Relaxed structures from a DFT study of CH3CO adsorbed on Cu(111)

They can include metastable forms and reference structures, such as a clean host or a free molecule. Learned potentials proposed many of the starting structures, and made any amorphous part.

A slab (C2Cu64H3O), relaxed in rev-vdW-DF2 with the first 32 atoms held:
70
Lattice="10.2041 0 0 -5.102 8.837 0 0 0 22.5" pbc="T T F"
Cu 1.276 0.736 6
Cu 3.826 0.736 6
Cu 6.378 0.736 6
Cu 8.929 0.736 6
Cu 0 2.946 6
Cu 2.551 2.946 6
Cu 5.102 2.946 6
Cu 7.653 2.946 6
Cu -1.276 5.155 6
Cu 1.275 5.155 6
Cu 3.826 5.155 6
Cu 6.378 5.155 6
Cu -2.551 7.364 6
Cu 0 7.364 6
Cu 2.551 7.364 6
Cu 5.102 7.364 6
Cu 0 0 8.083
Cu 2.551 0 8.083
Cu 5.102 0 8.083
Cu 7.653 0 8.083
Cu -1.276 2.209 8.083
Cu 1.275 2.209 8.083
Cu 3.826 2.209 8.083
Cu 6.378 2.209 8.083
Cu -2.551 4.418 8.083
Cu 0 4.418 8.083
Cu 2.551 4.418 8.083
Cu 5.102 4.418 8.083
Cu -3.827 6.628 8.083
Cu -1.276 6.628 8.083
Cu 1.276 6.628 8.083
Cu 3.826 6.628 8.083
Cu 2.518 1.494 10.147
Cu 5.071 1.491 10.148
Cu 7.622 1.489 10.147
Cu 3.794 3.704 10.14
Cu 6.348 3.703 10.142
Cu -2.58 5.91 10.141
Cu 5.066 5.911 10.145
Cu -3.859 8.118 10.14
Cu -1.306 8.116 10.146
Cu 1.245 8.115 10.149
Cu 3.798 8.117 10.141
Cu -0.033 1.506 10.174
Cu -1.292 3.696 10.171
Cu 1.233 3.705 10.178
Cu -0.015 5.9 10.16
Cu 2.505 5.905 10.162
Cu 1.25 0.735 12.194
Cu 8.878 0.737 12.207
Cu 3.793 0.755 12.209
Cu 6.335 0.759 12.213
Cu 2.553 2.958 12.182
Cu 5.071 2.967 12.211
Cu 7.591 2.96 12.196
Cu -1.336 5.203 12.183
Cu 3.807 5.179 12.199
Cu 6.34 5.179 12.203
Cu -2.59 7.388 12.21
Cu -0.038 7.401 12.203
Cu 2.525 7.406 12.198
Cu 5.067 7.383 12.208
Cu -0.067 2.909 12.282
Cu 1.265 5.21 12.303
C 0.932 4.591 14.125
O 0.292 3.536 14.277
C 1.426 5.331 15.335
H 2.527 5.37 15.291
H 1.077 6.374 15.286
H 1.093 4.847 16.265

A slab (C2Cu64H3O), relaxed in rev-vdW-DF2 with the first 32 atoms held:
70
Lattice="10.2041 0 0 -5.102 8.837 0 0 0 22.5" pbc="T T F"
Cu 1.276 0.736 6
Cu 3.826 0.736 6
Cu 6.378 0.736 6
Cu 8.929 0.736 6
Cu 0 2.946 6
Cu 2.551 2.946 6
Cu 5.102 2.946 6
Cu 7.653 2.946 6
Cu -1.276 5.155 6
Cu 1.275 5.155 6
Cu 3.826 5.155 6
Cu 6.378 5.155 6
Cu -2.551 7.364 6
Cu 0 7.364 6
Cu 2.551 7.364 6
Cu 5.102 7.364 6
Cu 0 0 8.083
Cu 2.551 0 8.083
Cu 5.102 0 8.083
Cu 7.653 0 8.083
Cu -1.276 2.209 8.083
Cu 1.275 2.209 8.083
Cu 3.826 2.209 8.083
Cu 6.378 2.209 8.083
Cu -2.551 4.418 8.083
Cu 0 4.418 8.083
Cu 2.551 4.418 8.083
Cu 5.102 4.418 8.083
Cu -3.827 6.628 8.083
Cu -1.276 6.628 8.083
Cu 1.276 6.628 8.083
Cu 3.826 6.628 8.083
Cu -0.031 1.489 10.141
Cu 7.622 1.493 10.14
Cu -1.31 3.704 10.145
Cu 1.242 3.698 10.142
Cu 3.797 3.701 10.147
Cu 6.349 3.699 10.141
Cu -0.036 5.908 10.14
Cu 2.52 5.909 10.148
Cu 5.074 5.911 10.149
Cu 1.241 8.119 10.147
Cu 3.797 8.12 10.146
Cu 2.531 1.48 10.171
Cu 5.056 1.484 10.174
Cu -2.586 5.925 10.162
Cu -3.842 8.109 10.158
Cu -1.317 8.126 10.179
Cu 1.203 0.764 12.183
Cu 6.366 0.759 12.195
Cu 8.887 0.759 12.21
Cu -0.04 2.967 12.204
Cu 2.507 2.992 12.195
Cu 5.075 2.99 12.207
Cu 7.619 2.967 12.208
Cu -1.307 5.161 12.2
Cu 1.24 5.171 12.211
Cu 3.785 5.18 12.213
Cu 6.328 5.157 12.198
Cu -0.01 7.357 12.182
Cu 2.518 7.384 12.209
Cu 5.049 7.379 12.202
Cu 3.826 0.812 12.282
Cu -2.608 7.348 12.303
C -2.27 7.963 14.125
O 3.447 0.197 14.276
H -2.25 6.19 15.298
H -3.799 7.034 15.28
C -2.71 7.19 15.335
H -2.434 7.711 16.264

A slab (C2Cu64H3O), relaxed in rev-vdW-DF2 with the first 32 atoms held:
70
Lattice="10.2041 0 0 -5.102 8.837 0 0 0 22.5" pbc="T T F"
Cu 1.276 0.736 6
Cu 3.826 0.736 6
Cu 6.378 0.736 6
Cu 8.929 0.736 6
Cu 0 2.946 6
Cu 2.551 2.946 6
Cu 5.102 2.946 6
Cu 7.653 2.946 6
Cu -1.276 5.155 6
Cu 1.275 5.155 6
Cu 3.826 5.155 6
Cu 6.378 5.155 6
Cu -2.551 7.364 6
Cu 0 7.364 6
Cu 2.551 7.364 6
Cu 5.102 7.364 6
Cu 0 0 8.083
Cu 2.551 0 8.083
Cu 5.102 0 8.083
Cu 7.653 0 8.083
Cu -1.276 2.209 8.083
Cu 1.275 2.209 8.083
Cu 3.826 2.209 8.083
Cu 6.378 2.209 8.083
Cu -2.551 4.418 8.083
Cu 0 4.418 8.083
Cu 2.551 4.418 8.083
Cu 5.102 4.418 8.083
Cu -3.827 6.628 8.083
Cu -1.276 6.628 8.083
Cu 1.276 6.628 8.083
Cu 3.826 6.628 8.083
Cu -0.031 1.491 10.148
Cu 2.52 1.489 10.147
Cu 7.619 1.494 10.147
Cu -1.308 3.705 10.14
Cu 1.245 3.703 10.142
Cu -0.037 5.911 10.145
Cu 2.521 5.91 10.142
Cu -3.858 8.115 10.149
Cu -1.305 8.117 10.141
Cu 1.242 8.118 10.14
Cu 3.795 8.117 10.146
Cu 5.069 1.507 10.174
Cu 3.81 3.696 10.171
Cu 6.334 3.706 10.179
Cu -2.599 5.905 10.163
Cu 5.086 5.901 10.158
Cu 3.775 0.738 12.207
Cu 6.351 0.735 12.195
Cu 1.232 0.759 12.213
Cu 8.895 0.756 12.209
Cu -0.033 2.968 12.211
Cu 2.489 2.96 12.195
Cu 7.654 2.958 12.182
Cu -1.298 5.179 12.201
Cu 1.236 5.179 12.204
Cu 3.765 5.204 12.183
Cu -2.578 7.407 12.198
Cu -0.036 7.383 12.208
Cu 2.51 7.389 12.21
Cu 5.062 7.403 12.201
Cu 5.036 2.908 12.282
Cu 6.361 5.213 12.303
C 5.981 4.622 14.126
O 5.37 3.549 14.276
C 6.409 5.401 15.336
H -2.704 5.55 15.295
H 5.956 6.404 15.286
H 6.12 4.888 16.265
